Relaxed surfaces of GeNi2Ga2 (P-3m1)

Miller indices refer to the conventional cell with roughly a = 4.0 Å, c = 4.9 Å. A slab's termination, or an adsorbate's site, needn't be the most stable one. Unless it was free, the lattice is the bulk crystal's, which may come from another functional.

A (0001) slab (4 Ga, 2 Ge and 4 Ni atoms), relaxed in r2SCAN:
10
Lattice="4.0147 0 0 -2.0073 3.4768 0 0 0 22.4518" pbc="T T F"
Ga 0 2.318 6.955
Ni 2.007 1.159 8.043
Ge 0 0 8.615
Ni 0 2.318 9.514
Ga 2.007 1.159 10.532
Ga 0 2.318 11.92
Ni 2.007 1.159 12.938
Ge 0 0 13.836
Ni 0 2.318 14.409
Ga 2.007 1.159 15.497

A (0001) slab with H added as an adsorbate (12 Ga, 6 Ge, 1 H and 12 Ni atoms), relaxed in r2SCAN with the first 15 atoms held:
31
Lattice="0 6.9537 0 -6.022 3.4768 0 0 0 22.4518" pbc="T T F"
Ga -4.015 2.318 5.705
Ga 0 2.318 5.705
Ga -2.007 5.795 5.705
Ni -2.007 1.159 6.793
Ni -4.015 4.636 6.793
Ni 0 4.636 6.793
Ge 0 0 7.365
Ge -2.007 3.477 7.365
Ge -4.015 6.954 7.365
Ni -4.015 2.318 8.264
Ni 0 2.318 8.264
Ni -2.007 5.795 8.264
Ga -2.007 1.159 9.282
Ga -4.015 4.636 9.282
Ga 0 4.636 9.282
Ga -4.015 2.326 10.65
Ga -6.015 5.791 10.65
Ga -2.015 5.79 10.651
Ni -2.01 1.16 11.675
Ni 0 4.633 11.675
Ni -4.013 4.637 11.786
Ge -1.996 3.471 12.635
Ge -0.011 6.947 12.63
Ge -4.014 6.966 12.635
Ni -4.015 2.321 13.084
Ni -6.02 5.793 13.084
Ni -2.009 5.794 13.088
Ga -4.013 4.637 14.249
Ga -2.006 1.16 14.284
Ga -6.02 8.113 14.284
H -4.034 4.624 15.783

A (0001) slab with H added as an adsorbate (12 Ga, 6 Ge, 1 H and 12 Ni atoms), relaxed in r2SCAN with the first 15 atoms held:
31
Lattice="0 6.9537 0 -6.022 3.4768 0 0 0 22.4518" pbc="T T F"
Ga -4.015 2.318 5.705
Ga 0 2.318 5.705
Ga -2.007 5.795 5.705
Ni -2.007 1.159 6.793
Ni -4.015 4.636 6.793
Ni 0 4.636 6.793
Ge 0 0 7.365
Ge -2.007 3.477 7.365
Ge -4.015 6.954 7.365
Ni -4.015 2.318 8.264
Ni 0 2.318 8.264
Ni -2.007 5.795 8.264
Ga -2.007 1.159 9.282
Ga -4.015 4.636 9.282
Ga 0 4.636 9.282
Ga -6.02 5.796 10.646
Ga -2.009 5.796 10.646
Ga -4.015 2.325 10.66
Ni -4.015 4.633 11.681
Ni -6.009 8.113 11.746
Ni -2.021 8.113 11.746
Ge -1.982 3.457 12.567
Ge -0.025 6.934 12.567
Ge -4.015 7.012 12.646
Ni -5.979 5.768 13.045
Ni -2.051 5.768 13.045
Ni -4.015 2.369 13.132
Ga -4.015 4.757 14.299
Ga -1.866 1.084 14.579
H -4.015 2.935 14.606
Ga -0.142 4.561 14.579

A (0001) slab with CO added as an adsorbate (1 C, 12 Ga, 6 Ge, 12 Ni and 1 O atoms), relaxed in r2SCAN with the first 15 atoms held:
32
Lattice="0 6.9537 0 -6.022 3.4768 0 0 0 22.4518" pbc="T T F"
Ga -4.015 2.318 5.705
Ga 0 2.318 5.705
Ga -2.007 5.795 5.705
Ni -2.007 1.159 6.793
Ni -4.015 4.636 6.793
Ni 0 4.636 6.793
Ge 0 0 7.365
Ge -2.007 3.477 7.365
Ge -4.015 6.954 7.365
Ni -4.015 2.318 8.264
Ni 0 2.318 8.264
Ni -2.007 5.795 8.264
Ga -2.007 1.159 9.282
Ga -4.015 4.636 9.282
Ga 0 4.636 9.282
Ga -6.021 5.803 10.627
Ga -2.009 5.803 10.626
Ga -4.015 9.266 10.635
Ni -4.015 4.616 11.724
Ni -5.947 8.128 11.751
Ni -2.083 8.128 11.751
Ge -6.012 3.504 12.48
Ge -2.018 3.503 12.48
Ge -4.015 6.896 12.536
Ni -0.061 2.343 12.999
Ni -1.947 5.819 12.998
Ni -4.015 2.368 13.137
Ga -1.613 1.104 14.447
Ga -0.395 4.582 14.446
C -4.014 3.139 14.713
Ga -4.015 7.356 15.115
O -4.013 3.77 15.675
